Relaxed structures: amorphous Al59Si30Y11 oxide

A learned potential made each cell by melting and quenching, and DFT then relaxed it at 0 K.

A cell of the glass, with its volume free (Al22O61Si11Y4), relaxed in r2SCAN+rVV10:
98
Lattice="10.4145 0 0 0 10.4145 0 0 0 10.4145" pbc="T T T"
Al 7.063 2.692 0.25
Si 9.726 6.272 0.333
O 6.223 4.181 0.508
O 4.202 7.094 0.735
O 3.699 2.917 0.823
O 6.882 7.698 0.769
O 9.827 7.849 0.766
Si 0.788 8.806 0.838
O 1.085 2.771 1.06
O 8.205 10.155 1.102
Al 5.193 0.03 1.474
O 1.94 7.906 1.468
O 0.593 10.216 1.544
O 2.297 5.097 1.625
O 9.816 5.377 1.616
O 5.975 1.648 1.694
O 8.241 2.877 1.888
Al 5.633 7.306 1.988
Al 7.629 8.729 2.06
Si 1.575 3.786 2.224
Al 2.948 6.64 2.171
Al 4.251 2.453 2.398
O 5.827 9.12 2.373
Y 9.618 0.985 2.573
O 3.946 0.646 2.658
Al 9.201 4.221 2.677
O 4.62 6.19 2.863
Al 6.858 2.511 3.057
O 7.166 7.131 3.071
O 2.717 3.133 3.314
O 0.337 3.636 3.313
O 8.748 9.327 3.299
O 5.364 3.301 3.508
O 8.203 4.832 3.925
O 2.476 6.436 4.038
O 0.571 8.156 3.98
O 3.078 8.961 4.004
Si 3.755 0.004 4.183
O 7.826 1.641 4.198
O 0.394 1.112 4.376
Si 7.593 6.252 4.363
Si 9.556 8.622 4.471
Al 1.738 2.25 4.584
Si 2.034 7.881 4.589
Y 4.408 4.996 4.651
O 5.169 10.218 4.94
O 2.941 1.063 5.008
O 8.702 7.317 5.077
O 6.399 5.891 5.391
O 9.647 9.646 5.722
Al 7.595 1.644 5.939
Al 0.145 0.899 6.124
O 1.27 2.669 6.215
O 1.982 7.982 6.229
O 6.376 2.792 6.353
Si 5.606 9.807 6.442
O 4.211 6.239 6.515
O 6.102 8.27 6.488
O 3.845 3.612 6.593
O 7.065 0.115 6.656
O 9.152 1.822 6.813
Y 8.279 8.574 7.042
Al 5.85 6.562 7.095
Al 2.766 6.704 7.194
O 1.54 5.386 7.262
Si 5.263 3.283 7.394
Al 2.169 3.574 7.437
O 0.95 10.375 7.444
O 4.514 10.105 7.586
O 9.439 4.704 7.718
O 10.323 7.437 7.713
O 7.534 6.617 7.812
Al 1.263 8.674 7.936
O 5.949 4.692 8.045
Si 0.145 5.836 8.055
Al 9.464 2.601 8.405
O 4.94 2.293 8.62
Al 7.798 4.921 8.56
O 2.773 7.783 8.596
O 0.784 2.523 8.762
O 5.438 7.233 8.9
Al 4.282 0.715 8.98
O 2.822 4.001 9.04
Al 0.894 0.64 9.116
O 7.889 9.046 9.135
O 8.134 3.314 9.299
O 9.474 0.846 9.388
O 2.609 1.067 9.501
Al 7.148 7.405 9.518
O 0.972 9.277 9.65
O 0.458 5.847 9.659
Al 4.157 8.153 9.714
O 6.913 1.097 9.805
Si 8.118 0.056 9.929
O 8.316 6.035 9.946
Al 2.263 2.72 10.136
Y 4.414 4.852 10.306
O 4.583 9.856 10.29

A cell of the glass, with its volume free (Al22O61Si11Y4), relaxed in r2SCAN+rVV10:
98
Lattice="10.476 0 0 0 10.476 0 0 0 10.476" pbc="T T T"
Al 10.224 4.587 0.021
O 0.155 10.363 0.002
Al 4.383 10.031 0.055
O 7.931 1.879 0.216
O 6.279 4.325 0.2
Si 7.397 7.248 0.238
O 2.659 9.712 0.262
O 6.266 10.084 0.313
O 8.356 8.52 0.658
O 3.45 3.222 0.781
Al 3.92 4.95 0.945
Si 1.299 9.894 1.1
O 0.48 3.437 1.179
O 10.318 5.768 1.323
O 7.51 6.4 1.651
Al 6.805 4.811 1.789
Si 7.989 2.049 1.865
O 4.52 10.35 1.896
Si 6.163 10.258 1.932
O 1.575 0.826 2.016
O 2.598 5.52 2.026
O 0.795 8.666 1.96
O 7.985 3.611 2.206
Al 0.381 2.088 2.299
O 5.069 4.947 2.301
O 6.65 1.272 2.426
Al 0.959 4.81 2.394
Y 9.562 7.529 2.415
O 9.311 1.36 2.459
Y 3.543 1.646 2.575
O 6.775 9.126 2.858
Al 2.666 6.601 3.501
O 1.163 3.178 3.553
O 3.296 8.229 3.673
O 0.961 6.008 3.8
Si 4.884 4.595 3.923
O 4.457 3.018 4.001
O 6.514 4.685 4.154
Al 7.376 8.654 4.385
O 3.889 0.493 4.505
O 3.819 5.648 4.519
O 8.987 5.777 4.544
O 9.103 8.526 4.459
Si 3.031 9.515 4.634
O 1.511 9.959 4.635
O 6.71 7.071 4.974
Si 7.489 5.619 5.094
Al 1.153 3.066 5.347
Al 0.091 6.033 5.452
Al 4.496 1.914 5.572
O 6.326 9.372 5.641
O 6.35 1.823 5.818
O 0.33 1.681 5.938
O 2.772 2.889 6.049
O 1.267 7.305 5.973
O 8.699 0.379 6.118
Y 0.11 9.34 6.064
O 0.386 4.407 6.192
O 3.457 8.911 6.152
Al 6.994 0.29 6.41
O 4.991 3.757 6.406
Al 6.056 7.79 6.502
O 7.278 5.035 6.562
Al 6.785 3.359 6.749
Al 2.909 7.196 6.732
Si 9.482 1.62 6.824
O 8.697 3.04 6.917
Si 3.537 3.942 7.057
O 4.325 0.96 7.195
O 2.785 5.357 7.188
O 9.565 6.235 7.232
O 4.727 7.043 7.296
O 7.365 7.811 7.556
Al 3.37 9.952 7.615
Al 9.786 4.504 7.724
O 1.668 10.211 7.736
O 6.862 0.228 8.15
Si 8.768 7.352 8.147
O 9.603 8.733 8.237
O 9.811 1.146 8.345
O 6.441 2.818 8.419
Al 5.538 1.303 8.469
O 2.562 7.508 8.466
O 3.611 3.468 8.608
Al 2.229 5.846 8.88
O 4.411 9.259 8.902
Al 0.869 0.573 9.014
O 0.754 4.95 9.065
Al 4.449 7.401 9.083
O 8.975 4.039 9.341
O 1.802 1.901 9.586
O 8.383 6.59 9.551
Y 8.419 10.207 9.713
Si 3.236 2.479 9.818
Al 7.396 3.354 9.792
O 4.414 1.302 9.866
O 3.656 5.882 9.961
O 5.876 7.391 10.189

A cell of the glass, with its volume free (Al22O61Si11Y4), relaxed in r2SCAN+rVV10:
98
Lattice="10.6087 0 0 0 10.6087 0 0 0 10.6087" pbc="T T T"
O 8.331 0.274 0.188
Al 7.558 6.831 0.293
O 3.323 8.47 0.33
Al 8.136 2.016 0.387
O 8.093 8.451 0.41
O 2.66 4.678 0.481
O 5.219 4.181 0.614
Si 5.02 2.567 0.733
O 5.869 6.576 0.704
O 6.393 1.818 0.75
O 0.768 6.703 0.782
O 5.509 9.554 0.787
Al 7.282 9.822 1.142
Al 1.697 0.332 1.202
O 0.773 1.711 1.365
O 0.983 9.249 1.351
O 8.476 5.958 1.499
O 8.796 2.867 1.777
Al 5.654 5.328 1.925
Al 3.977 9.123 1.906
Al 10.141 6.291 1.992
O 4.102 2.562 2.125
Al 3.143 4.11 2.058
O 3.187 0.103 2.258
Al 0.057 2.897 2.377
O 10.348 4.658 2.413
Al 8.511 4.404 2.64
O 4.077 5.516 2.725
O 7.306 9.384 2.831
Si 0.991 8.618 2.925
O 1.822 3.58 2.999
O 6.746 4.61 3.038
O 2.531 8.028 2.989
O 4.912 8.142 3.065
O 10.507 7.465 3.207
Al 3.766 1.353 3.571
Si 6.403 8.427 3.708
O 10.156 2.298 3.936
Al 3.641 6.898 3.877
O 5.45 0.978 3.988
O 0.739 9.804 3.951
O 6.814 7.013 4.297
O 8.763 4.952 4.405
Al 2.114 3.994 4.657
Al 7.072 5.322 4.76
O 2.522 5.698 4.82
O 3.35 2.755 4.893
O 3.059 0.396 5.04
O 6.163 9.243 5.123
Si 6.192 0.279 5.199
Al 1.423 10.527 5.32
Si 10.322 2.641 5.456
O 5.663 4.702 5.612
O 4.141 7.399 5.598
O 7.621 0.662 5.735
O 0.646 4.004 5.657
O 0.671 1.384 6.007
Y 9.916 5.938 5.988
Al 3.673 1.631 6.293
O 9.065 2.727 6.441
Al 2.94 6.396 6.398
O 7.682 6.085 6.502
O 5.158 0.407 6.56
Y 6.047 7.637 6.765
O 1.412 7.076 6.898
O 1.231 9.757 6.936
Si 5.088 4.266 7.034
O 9.69 8.025 7.141
Al 8.357 1.334 7.181
O 4.628 2.771 7.239
O 3.79 5.258 7.439
Si 0.613 8.356 7.523
Al 0.69 0.987 7.771
O 2.648 1.217 7.802
O 9.478 4.796 7.936
Si 5.966 0.222 8.001
O 9.618 0.36 7.986
O 6.767 9.421 8.035
Al 7.795 5.348 8.116
O 6.965 1.407 8.291
O 6.11 4.735 8.266
O 0.492 2.569 8.49
O 4.89 7.661 8.736
Si 10.029 3.634 8.998
O 4.631 10.541 9.009
Y 8.819 9.189 9.1
O 7.833 6.684 9.199
O 0.568 8.604 9.162
Si 3.314 1.001 9.276
O 2.236 6.544 9.499
O 8.683 3.032 9.641
Y 4.411 5.719 9.66
Al 4.747 8.906 9.937
O 2.216 0.214 10.113
O 4.01 2.196 10.096
O 0.221 4.577 10.065
Si 1.433 5.501 10.45
Al 1.604 8.114 10.528

A cell of the glass, with its volume free (Al22O61Si11Y4), relaxed in r2SCAN+rVV10:
98
Lattice="10.5938 0 0 0 10.5938 0 0 0 10.5938" pbc="T T T"
Si 8.584 2.574 0.324
Al 6.359 8.61 0.378
Y 7.875 5.98 0.637
O 2.753 3.35 0.808
O 9.198 1.24 0.934
O 2.641 5.983 0.888
O 0.026 6.254 0.999
O 4.574 8.113 0.959
O 5.976 10.31 0.974
Al 3.048 9.17 1.118
Al 4.362 6.329 1.222
O 8.325 3.76 1.423
O 7.711 8.102 1.399
O 5.918 5.547 1.748
Al 1.419 6.573 2.039
Si 2.071 3.156 2.235
O 1.992 8.268 2.194
O 0.691 2.345 2.324
O 3.68 10.44 2.257
Al 10.062 1.117 2.443
Al 5.446 10.437 2.722
O 6.588 1.138 2.883
O 10.049 10.024 2.923
O 1.923 4.626 3.019
O 8.734 5.742 2.985
O 3.154 2.31 3.135
Al 8.489 3.924 3.194
O 4.096 6.422 3.168
Y 8.383 8.75 3.323
O 6.022 8.937 3.438
Si 3.152 0.772 3.549
O 8.83 2.178 3.516
Al 5.774 5.234 3.48
O 0.531 6.775 3.653
Si 7.531 1.391 4.119
O 6.967 4.033 4.1
Al 4.928 7.76 4.115
Al 3.111 5.189 4.183
Si 9.834 5.958 4.16
O 1.88 0.302 4.321
O 4.547 4.198 4.316
O 4.549 0.443 4.365
Y 1.292 8.894 4.448
O 9.969 4.41 4.682
O 8.118 0.008 4.765
O 6.044 6.508 4.821
O 9.104 7.088 5.125
O 3.631 8.324 5.101
O 6.588 1.87 5.412
Al 5.651 3.412 5.419
O 9.985 1.661 5.729
O 2.633 5.774 5.695
O 10.235 9.529 5.719
Al 5.169 0.866 5.907
Si 9.34 0.225 5.984
Al 10.462 3.279 6.031
Al 3.245 7.209 6.423
O 4.317 2.294 6.459
Al 6.194 6.021 6.541
Si 8.659 7.383 6.688
O 7.419 8.399 6.723
O 5.985 4.305 6.871
O 1.837 8.119 6.941
O 1.321 3.045 7.034
O 7.9 6 7.151
O 5.507 10.346 7.172
O 8.457 0.283 7.332
O 4.782 6.762 7.32
O 9.708 3.993 7.434
Al 2.867 2.433 7.517
O 9.892 7.722 7.61
Al 7.163 9.82 7.696
O 2.799 0.644 8.048
Si 0.73 8.303 8.09
Al 8.54 4.791 8.465
Al 4.263 10.32 8.515
O 0.591 9.834 8.576
Al 0.292 3.25 8.712
O 3.362 3.516 8.794
Y 5.509 3.484 8.946
O 4.163 8.695 8.98
Al 4.895 7.113 9.079
Si 1.593 0.331 9.244
O 5.03 1.063 9.441
O 0.938 1.765 9.39
O 1.095 7.361 9.375
O 1.092 4.739 9.526
O 7.124 4.675 9.462
O 9.363 5.989 9.462
O 7.007 9.925 9.467
O 9.345 3.261 9.677
O 6.473 7.306 9.808
O 4.395 5.597 9.936
Si 0.277 6.105 10.008
Al 2.815 4.6 10.179
Si 6.351 0.61 10.263
O 7.082 2.054 10.341
O 2.39 10.232 10.463

A cell of the glass, with its volume free (Al22O61Si11Y4), relaxed in r2SCAN+rVV10:
98
Lattice="10.725 0 0 0 10.725 0 0 0 10.725" pbc="T T T"
O 5.98 9.962 0.082
O 3.623 1.258 0.193
Al 6.998 7.059 0.301
Y 6.058 1.631 0.362
O 1.178 3.006 0.378
O 3.392 4.838 0.355
Si 7.895 4.021 0.707
O 7.702 5.588 0.668
O 9.089 9.403 0.781
Al 4.111 6.255 0.909
O 9.441 3.658 1.062
O 10.264 1.14 1.189
Si 2.596 8.825 1.198
Al 7.292 9.639 1.206
O 1.095 9.304 1.349
Si 10.656 2.675 1.408
O 6.804 3.378 1.724
Al 10.4 10.192 1.743
O 7.411 0.542 1.79
Si 3.574 0.808 1.812
O 2.881 7.314 1.812
O 3.648 9.895 1.829
O 6.9 8.021 1.871
O 2.14 1.26 2.312
O 4.815 1.691 2.329
O 4.866 5.875 2.499
O 0.391 3.025 2.965
Al 8.389 0.86 3.196
Al 6.009 7.129 3.15
Y 5.437 3.605 3.339
O 9.581 10.267 3.259
Al 3.255 7.043 3.543
O 9.533 5.212 3.561
Al 1.724 2.062 3.769
O 8.506 2.454 3.811
O 4.711 8.05 3.841
O 9.269 7.774 4.034
Al 9.786 3.587 4.088
O 7.07 6.114 4.07
O 3.034 3.163 4.304
Si 8.655 6.296 4.34
O 2.412 5.741 4.409
O 2.282 8.268 4.415
O 7.632 0.028 4.565
O 3.727 0.107 4.607
O 0.914 0.939 4.76
Al 8.702 9.32 4.795
O 5.732 2.3 5.016
Al 3.748 9.151 5.016
Si 3.101 4.532 5.221
O 4.721 4.84 5.425
Y 0.548 7.444 5.439
Al 6.98 1.216 5.627
Al 4.415 1.251 5.661
O 10.405 3.476 5.693
O 10.26 9.471 5.719
O 9.069 6.143 5.919
O 7.422 8.591 5.923
Si 0.667 10.646 5.94
O 4.619 8.359 6.361
O 5.709 0.314 6.486
O 1.931 9.842 6.536
O 8.088 1.893 6.746
O 2.426 4.321 6.677
Al 9.779 2.385 6.813
Si 6.163 8.197 6.845
O 3.546 1.957 6.995
Al 5.68 4.925 6.97
O 0.005 0.889 7.108
O 6.467 6.551 7.203
Al 8.183 5.794 7.365
O 7.285 4.244 7.468
O 0.98 7.28 7.573
Si 3.304 3.367 7.695
O 4.611 4.202 8.115
Al 5.602 10.712 8.168
O 6.141 8.961 8.321
Al 7.63 2.643 8.414
O 9.411 6.027 8.53
O 9.519 2.44 8.631
Y 2.02 9.313 8.597
Al 10.245 0.839 8.848
Si 0.119 6.664 8.831
O 4.051 10.148 8.804
O 6.409 1.368 8.872
O 2.406 3.13 9.048
O 9.211 10.21 9.04
O 1.127 0.5 9.51
O 1.011 5.691 9.719
O 10.63 8.108 9.668
O 7.934 7.934 9.885
Al 4.904 8.892 9.869
Si 9.209 8.885 9.94
O 7.433 3.249 10.087
Al 2.143 1.743 10.166
Al 1.966 4.423 10.278
O 3.101 8.521 10.394
O 5.268 7.178 10.595
